Relaxed structures from a DFT study of the fcc Cu(111) / P63/mmc Al3Ir(11-20) junction

They can include metastable forms and reference structures, such as a clean host or a free molecule. Learned potentials proposed many of the starting structures, and made any amorphous part.

The stack (60 Al, 102 Cu and 20 Ir atoms), relaxed in r2SCAN under constraints:
182
Lattice="7.4923 0 0 -0.6321 15.4098 0 0 0 33" pbc="T T F"
Cu 2.297 1.599 6.5
Cu 4.794 1.599 6.5
Cu 7.292 1.599 6.5
Cu 1.136 3.8 6.5
Cu 3.633 3.8 6.5
Cu 6.131 3.8 6.5
Cu -0.025 6.002 6.5
Cu 2.473 6.002 6.5
Cu 4.97 6.002 6.5
Cu 1.312 8.203 6.5
Cu 3.81 8.203 6.5
Cu 6.307 8.203 6.5
Cu 0.152 10.405 6.5
Cu 2.649 10.405 6.5
Cu 5.146 10.405 6.5
Cu 1.488 12.606 6.5
Cu 3.986 12.606 6.5
Cu 6.483 12.606 6.5
Cu 0.328 14.807 6.5
Cu 2.825 14.807 6.5
Cu 5.323 14.807 6.5
Cu 1.07 0.839 8.568
Cu 3.568 0.839 8.568
Cu 6.065 0.839 8.568
Cu -0.09 3.04 8.568
Cu 2.407 3.04 8.568
Cu 4.905 3.04 8.568
Cu 1.247 5.242 8.568
Cu 3.744 5.242 8.568
Cu 6.242 5.242 8.568
Cu 0.086 7.443 8.568
Cu 2.583 7.443 8.568
Cu 5.081 7.443 8.568
Cu 1.423 9.645 8.568
Cu 3.92 9.645 8.568
Cu 6.418 9.645 8.568
Cu 0.262 11.846 8.568
Cu 2.76 11.846 8.568
Cu 5.257 11.846 8.568
Cu 1.599 14.047 8.568
Cu 4.096 14.047 8.568
Cu 6.594 14.047 8.568
Cu 2.346 0.073 10.618
Cu 4.843 0.056 10.59
Cu 7.361 0.092 10.608
Cu 1.163 2.297 10.631
Cu 3.662 2.265 10.609
Cu 6.176 2.273 10.623
Cu 0.021 4.488 10.636
Cu 2.528 4.473 10.638
Cu 5.014 4.453 10.613
Cu 1.383 6.688 10.617
Cu 3.86 6.685 10.643
Cu 6.352 6.691 10.603
Cu 5.182 8.871 10.642
Cu 1.512 11.087 10.635
Cu 4.015 11.096 10.602
Cu 6.527 11.062 10.601
Cu 0.359 13.283 10.64
Cu 5.352 13.268 10.61
Cu 0.201 8.864 10.661
Cu 2.705 8.883 10.655
Cu 2.843 13.276 10.658
Cu 4.898 1.452 12.613
Cu 5.127 5.823 12.623
Cu 0.133 6.001 12.617
Cu 5.252 10.351 12.625
Cu 6.584 12.463 12.647
Cu 5.576 14.737 12.617
Cu 2.352 1.498 12.656
Cu 7.415 1.507 12.72
Cu 3.843 3.622 12.737
Cu 6.368 3.677 12.743
Cu 1.329 3.767 12.743
Cu 2.651 5.853 12.715
Cu 6.45 8.119 12.747
Cu 0.275 10.261 12.735
Cu 2.78 10.381 12.657
Cu 4.088 12.566 12.721
Cu 0.533 14.695 12.717
Cu 3.027 14.754 12.704
Cu 1.545 8.104 12.764
Cu 3.997 8.083 12.839
Cu 1.56 12.508 12.793
Cu 3.413 1.689 14.738
Cu 5.859 1.86 14.724
Cu 5.248 4.361 14.748
Cu 5.399 6.843 14.739
Cu 5.435 9.295 14.749
Cu 5.318 11.786 14.723
Cu 4.619 14.19 14.674
Cu 0.489 0.308 14.814
Cu 0.246 5.293 14.833
Cu 2.87 9.303 14.763
Cu 2.783 11.856 14.808
Cu -0.062 13.231 14.768
Cu 0.669 2.808 14.88
Cu 2.749 4.21 14.857
Cu 2.724 6.854 14.92
Cu 0.323 7.94 14.873
Cu 2.127 14.589 14.96
Cu 0.455 10.758 15.1
Al 4.53 0.259 16.619
Al 1.906 1.413 16.632
Al 4.319 2.903 16.724
Al 1.736 5.437 16.727
Al 4.205 7.96 16.707
Al 1.584 9.134 16.732
Al 4.02 10.582 16.693
Al 1.434 12.91 16.666
Al 6.347 14.414 16.715
Al 6.797 4.018 16.768
Al 6.697 6.689 16.818
Ir 4.252 5.433 16.938
Al 6.462 11.764 16.9
Ir 3.962 13.108 16.946
Ir 6.914 1.519 17.017
Ir 6.605 9.231 17.019
Al 2.595 14.425 18.761
Al 0.688 0.216 18.881
Ir 3.113 1.55 18.912
Al 0.619 2.833 18.881
Al 3.05 4.096 18.876
Ir 0.509 5.388 18.94
Al 2.957 6.72 18.857
Al 0.388 7.931 18.925
Al 0.338 10.536 18.91
Al 2.788 11.798 18.902
Ir 0.204 13.078 18.925
Al 5.592 1.543 18.968
Al 5.513 5.381 18.959
Ir 2.825 9.252 18.952
Al 5.3 9.271 18.981
Al 5.206 13.153 18.973
Al 4.428 0.209 21.025
Al 1.9 1.531 21.041
Al 4.323 2.851 21.043
Al 6.821 4.062 21.036
Al 1.749 5.398 21.046
Al 4.134 7.923 21.048
Al 6.511 11.774 21.034
Al 1.442 13.114 21.035
Ir 6.91 1.532 21.092
Ir 4.228 5.388 21.081
Al 6.686 6.695 21.062
Al 1.596 9.238 21.061
Ir 6.609 9.235 21.097
Al 4.018 10.559 21.059
Ir 3.92 13.089 21.088
Al 6.377 14.41 21.067
Al 0.725 0.224 23.173
Ir 3.187 1.532 23.173
Al 5.666 1.539 23.173
Al 0.602 2.849 23.173
Al 3.049 4.071 23.173
Ir 0.464 5.389 23.173
Al 5.478 5.381 23.173
Al 2.926 6.696 23.173
Al 0.409 7.929 23.173
Ir 2.871 9.236 23.173
Al 5.35 9.244 23.173
Al 0.286 10.554 23.173
Al 2.733 11.776 23.173
Ir 0.148 13.093 23.173
Al 5.162 13.086 23.173
Al 2.61 14.401 23.173
Al 4.471 0.224 25.293
Al 1.919 1.539 25.293
Ir 6.933 1.532 25.293
Al 4.349 2.849 25.293
Al 6.795 4.071 25.293
Al 1.732 5.381 25.293
Ir 4.21 5.389 25.293
Al 6.672 6.696 25.293
Al 4.155 7.929 25.293
Al 1.603 9.244 25.293
Ir 6.617 9.236 25.293
Al 4.033 10.554 25.293
Al 6.479 11.776 25.293
Al 1.416 13.086 25.293
Ir 3.894 13.093 25.293
Al 6.356 14.401 25.293

The stack (60 Al, 103 Cu and 20 Ir atoms), relaxed in r2SCAN under constraints:
183
Lattice="7.4923 0 0 -0.6321 15.4098 0 0 0 33" pbc="T T F"
Cu 2.297 1.599 6.5
Cu 4.794 1.599 6.5
Cu 7.292 1.599 6.5
Cu 1.136 3.8 6.5
Cu 3.633 3.8 6.5
Cu 6.131 3.8 6.5
Cu -0.025 6.002 6.5
Cu 2.473 6.002 6.5
Cu 4.97 6.002 6.5
Cu 1.312 8.203 6.5
Cu 3.81 8.203 6.5
Cu 6.307 8.203 6.5
Cu 0.152 10.405 6.5
Cu 2.649 10.405 6.5
Cu 5.146 10.405 6.5
Cu 1.488 12.606 6.5
Cu 3.986 12.606 6.5
Cu 6.483 12.606 6.5
Cu 0.328 14.807 6.5
Cu 2.825 14.807 6.5
Cu 5.323 14.807 6.5
Cu 1.07 0.839 8.568
Cu 3.568 0.839 8.568
Cu 6.065 0.839 8.568
Cu -0.09 3.04 8.568
Cu 2.407 3.04 8.568
Cu 4.905 3.04 8.568
Cu 1.247 5.242 8.568
Cu 3.744 5.242 8.568
Cu 6.242 5.242 8.568
Cu 0.086 7.443 8.568
Cu 2.583 7.443 8.568
Cu 5.081 7.443 8.568
Cu 1.423 9.645 8.568
Cu 3.92 9.645 8.568
Cu 6.418 9.645 8.568
Cu 0.262 11.846 8.568
Cu 2.76 11.846 8.568
Cu 5.257 11.846 8.568
Cu 1.599 14.047 8.568
Cu 4.096 14.047 8.568
Cu 6.594 14.047 8.568
Cu 2.357 0.078 10.636
Cu 4.838 0.072 10.614
Cu 7.352 0.072 10.625
Cu 3.64 2.284 10.628
Cu 6.153 2.256 10.623
Cu 0.006 4.443 10.629
Cu 4.994 4.448 10.611
Cu 1.338 6.69 10.649
Cu 3.845 6.667 10.61
Cu 6.349 6.66 10.606
Cu 0.197 8.879 10.639
Cu 2.687 8.856 10.641
Cu 5.204 8.868 10.611
Cu 1.563 11.073 10.616
Cu 4.056 11.067 10.611
Cu 6.564 11.106 10.622
Cu 0.396 13.288 10.623
Cu 2.893 13.274 10.603
Cu 5.39 13.297 10.611
Cu 1.163 2.269 10.655
Cu 2.489 4.481 10.651
Cu 5.117 5.855 12.64
Cu 5.425 10.308 12.646
Cu 4.199 12.498 12.632
Cu 4.815 1.531 12.661
Cu 7.371 1.493 12.711
Cu 6.254 3.648 12.712
Cu 3.761 3.75 12.715
Cu 0.114 5.795 12.679
Cu 2.609 5.968 12.694
Cu 6.48 8.025 12.677
Cu 4.003 8.08 12.668
Cu 0.38 10.313 12.675
Cu 2.88 10.261 12.683
Cu 1.664 12.501 12.657
Cu 6.656 12.596 12.704
Cu 0.541 14.734 12.711
Cu 3 14.661 12.675
Cu 5.497 14.779 12.678
Cu 2.379 1.487 12.757
Cu 1.317 3.658 12.797
Cu 1.435 8.123 12.82
Cu 2.993 11.748 14.606
Cu 5.836 0.971 14.705
Cu 5.028 4.52 14.724
Cu 5.322 7.142 14.699
Cu 6.959 9.234 14.738
Cu 4.41 9.523 14.681
Cu 0.309 11.705 14.677
Cu 4.394 13.937 14.688
Cu 3.35 0.442 14.781
Cu 2.984 2.79 14.843
Cu 0.045 4.205 14.783
Cu 0.337 6.764 14.838
Cu 2.834 7.556 14.798
Cu 5.441 11.728 14.751
Cu 6.863 14.271 14.778
Cu 2.498 5.169 14.939
Cu 1.74 13.71 14.916
Cu 0.75 1.706 14.987
Cu 1.838 9.733 15
Al 1.63 0.032 16.604
Al 6.435 2.741 16.625
Al 1.503 3.786 16.718
Al 6.451 5.389 16.697
Al 3.921 6.467 16.735
Al 1.304 7.942 16.722
Al 4.104 1.499 16.848
Al 6.237 10.422 16.794
Al 1.32 11.795 16.766
Al 6.069 13.072 16.796
Al 3.472 14.243 16.87
Ir 6.613 0.185 16.987
Ir 4.004 3.994 17.04
Ir 6.292 7.885 17.012
Al 3.774 9.134 16.951
Ir 3.8 11.688 17.044
Al 0.356 1.488 18.813
Ir 2.884 0.147 18.94
Al 2.666 5.318 18.86
Al 0.145 6.554 18.887
Al 0.008 9.177 18.932
Al -0.156 14.277 18.903
Al 5.378 0.157 19.012
Al 2.829 2.702 18.976
Ir 0.294 4.011 18.963
Al 5.313 4.02 19.003
Al 5.045 7.813 19.024
Ir 2.554 7.87 18.971
Al 2.491 10.415 18.953
Ir -0.008 11.725 18.959
Al 2.403 13.012 18.98
Al 5.007 11.7 19.053
Ir 6.667 0.148 21.132
Al 1.657 0.174 21.071
Al 4.099 1.471 21.098
Al 6.603 2.682 21.06
Al 1.511 4.032 21.086
Ir 3.992 4.001 21.133
Al 6.452 5.323 21.092
Al 3.866 6.53 21.089
Al 1.335 7.859 21.089
Ir 6.351 7.862 21.13
Al 3.767 9.17 21.093
Al 6.264 10.394 21.11
Al 1.186 11.71 21.099
Ir 3.665 11.714 21.135
Al 6.158 13.035 21.096
Al 3.583 14.255 21.112
Ir 2.945 0.153 23.217
Al 5.424 0.16 23.217
Al 0.361 1.47 23.217
Al 2.807 2.692 23.217
Ir 0.222 4.01 23.217
Al 5.236 4.002 23.217
Al 2.684 5.318 23.217
Al 0.167 6.55 23.217
Ir 2.629 7.858 23.217
Al 5.108 7.865 23.217
Al 0.044 9.175 23.217
Al 2.491 10.397 23.217
Ir -0.094 11.715 23.217
Al 4.92 11.707 23.217
Al 2.368 13.022 23.217
Al -0.149 14.255 23.217
Al 1.678 0.16 25.338
Ir 6.692 0.153 25.338
Al 4.107 1.47 25.338
Al 6.553 2.692 25.338
Al 1.49 4.002 25.338
Ir 3.968 4.01 25.338
Al 6.431 5.318 25.338
Al 3.913 6.55 25.338
Al 1.361 7.865 25.338
Ir 6.375 7.858 25.338
Al 3.791 9.175 25.338
Al 6.237 10.397 25.338
Al 1.174 11.707 25.338
Ir 3.652 11.715 25.338
Al 6.114 13.022 25.338
Al 3.597 14.255 25.338

One of the parted halves (105 Cu atoms), relaxed in r2SCAN with the first 42 atoms held:
105
Lattice="7.4923 0 0 -0.6321 15.4098 0 0 0 33" pbc="T T F"
Cu 2.297 1.599 6.5
Cu 4.794 1.599 6.5
Cu 7.292 1.599 6.5
Cu 1.136 3.8 6.5
Cu 3.633 3.8 6.5
Cu 6.131 3.8 6.5
Cu -0.025 6.002 6.5
Cu 2.473 6.002 6.5
Cu 4.97 6.002 6.5
Cu 1.312 8.203 6.5
Cu 3.81 8.203 6.5
Cu 6.307 8.203 6.5
Cu 0.152 10.405 6.5
Cu 2.649 10.405 6.5
Cu 5.146 10.405 6.5
Cu 1.488 12.606 6.5
Cu 3.986 12.606 6.5
Cu 6.483 12.606 6.5
Cu 0.328 14.807 6.5
Cu 2.825 14.807 6.5
Cu 5.323 14.807 6.5
Cu 1.07 0.839 8.568
Cu 3.568 0.839 8.568
Cu 6.065 0.839 8.568
Cu -0.09 3.04 8.568
Cu 2.407 3.04 8.568
Cu 4.905 3.04 8.568
Cu 1.247 5.242 8.568
Cu 3.744 5.242 8.568
Cu 6.242 5.242 8.568
Cu 0.086 7.443 8.568
Cu 2.583 7.443 8.568
Cu 5.081 7.443 8.568
Cu 1.423 9.645 8.568
Cu 3.92 9.645 8.568
Cu 6.418 9.645 8.568
Cu 0.262 11.846 8.568
Cu 2.76 11.846 8.568
Cu 5.257 11.846 8.568
Cu 1.599 14.047 8.568
Cu 4.096 14.047 8.568
Cu 6.594 14.047 8.568
Cu 2.338 0.074 10.626
Cu 4.835 0.074 10.626
Cu 7.332 0.074 10.626
Cu 1.177 2.275 10.626
Cu 3.675 2.276 10.626
Cu 6.172 2.276 10.625
Cu 0.016 4.477 10.626
Cu 2.514 4.477 10.626
Cu 5.011 4.477 10.626
Cu 1.353 6.678 10.626
Cu 3.85 6.678 10.626
Cu 6.348 6.678 10.626
Cu 0.192 8.879 10.625
Cu 2.69 8.88 10.626
Cu 5.187 8.88 10.626
Cu 1.53 11.081 10.626
Cu 4.027 11.081 10.626
Cu 6.525 11.081 10.626
Cu 0.369 13.283 10.625
Cu 2.866 13.283 10.626
Cu 5.363 13.282 10.626
Cu -0.053 1.51 12.684
Cu 2.444 1.51 12.684
Cu 4.941 1.51 12.684
Cu 1.283 3.712 12.684
Cu 3.78 3.711 12.684
Cu 6.278 3.712 12.684
Cu 0.122 5.913 12.684
Cu 2.62 5.913 12.684
Cu 5.117 5.913 12.684
Cu 1.459 8.114 12.684
Cu 3.957 8.114 12.684
Cu 6.454 8.114 12.684
Cu 0.299 10.316 12.684
Cu 2.796 10.316 12.685
Cu 5.293 10.316 12.684
Cu 1.636 12.517 12.684
Cu 4.133 12.517 12.684
Cu 6.63 12.517 12.684
Cu 0.475 14.719 12.684
Cu 2.973 14.718 12.685
Cu 5.47 14.719 12.685
Cu 1.217 0.756 14.729
Cu 3.714 0.756 14.729
Cu 6.212 0.756 14.729
Cu 0.056 2.957 14.729
Cu 2.554 2.957 14.729
Cu 5.052 2.958 14.729
Cu 1.393 5.158 14.729
Cu 3.89 5.158 14.729
Cu 6.388 5.159 14.729
Cu 0.233 7.36 14.729
Cu 2.731 7.36 14.729
Cu 5.228 7.36 14.729
Cu 1.57 9.561 14.729
Cu 4.067 9.561 14.729
Cu 6.565 9.561 14.728
Cu 0.409 11.763 14.728
Cu 2.907 11.762 14.729
Cu 5.404 11.763 14.729
Cu 1.746 13.964 14.729
Cu 4.244 13.964 14.729
Cu 6.741 13.964 14.729

One of the parted halves (60 Al and 20 Ir atoms), relaxed in r2SCAN with the first 32 atoms held:
80
Lattice="7.4923 0 0 -0.6321 15.4098 0 0 0 33" pbc="T T F"
Al 5.773 1.191 23.333
Al 3.256 2.423 23.333
Al 0.704 3.739 23.333
Ir 5.718 3.731 23.333
Al 3.133 5.049 23.333
Al 5.58 6.271 23.333
Al 0.517 7.581 23.333
Ir 2.995 7.588 23.333
Al 5.457 8.896 23.333
Al 2.94 10.128 23.333
Al 0.388 11.443 23.333
Ir 5.402 11.436 23.333
Al 2.817 12.753 23.333
Al 5.264 13.975 23.333
Al 0.201 15.285 23.333
Ir 2.679 15.293 23.333
Al 2.027 1.191 25.453
Al 7.002 2.423 25.453
Ir 1.972 3.731 25.453
Al 4.45 3.739 25.453
Al 6.879 5.049 25.453
Al 1.834 6.271 25.453
Al 4.263 7.581 25.453
Ir 6.741 7.588 25.453
Al 1.711 8.896 25.453
Al 6.686 10.128 25.453
Ir 1.656 11.436 25.453
Al 4.134 11.443 25.453
Al 6.563 12.753 25.453
Al 1.518 13.975 25.453
Al 3.947 15.285 25.453
Ir 6.425 15.293 25.453
Al 4.404 3.746 16.827
Al 4.312 7.571 16.826
Al 4.084 11.451 16.828
Al 4 15.277 16.828
Al 1.983 1.199 16.854
Al 7.046 2.416 16.855
Al 6.927 5.021 16.921
Al 1.788 6.297 16.923
Al 1.671 8.903 16.856
Al 6.732 10.118 16.852
Al 6.611 12.726 16.923
Al 1.472 14.002 16.92
Ir 1.915 3.743 17.128
Ir 6.801 7.573 17.128
Ir 1.594 11.449 17.127
Ir 6.489 15.28 17.127
Al 5.782 1.199 19.005
Al 3.252 2.415 19.003
Al 3.135 5.041 19.029
Al 5.58 6.277 19.028
Al 5.464 8.903 19.003
Al 2.934 10.12 19.005
Al 2.817 12.746 19.028
Al 5.265 13.983 19.029
Al 0.636 3.724 19.12
Ir 5.64 3.735 19.131
Al 0.587 7.597 19.121
Ir 3.075 7.583 19.13
Al 0.318 11.425 19.121
Ir 5.322 11.44 19.129
Al 0.272 15.299 19.121
Ir 2.761 15.288 19.129
Al 2.06 1.198 21.204
Al 6.972 2.416 21.204
Ir 1.943 3.732 21.235
Al 4.419 3.729 21.215
Al 6.85 5.052 21.198
Al 1.864 6.267 21.198
Al 4.295 7.59 21.215
Ir 6.772 7.586 21.235
Al 1.743 8.904 21.204
Al 6.653 10.12 21.204
Ir 1.626 11.438 21.234
Al 4.103 11.436 21.215
Al 6.535 12.756 21.198
Al 1.548 13.973 21.198
Al 3.978 15.294 21.215
Ir 6.455 15.291 21.234
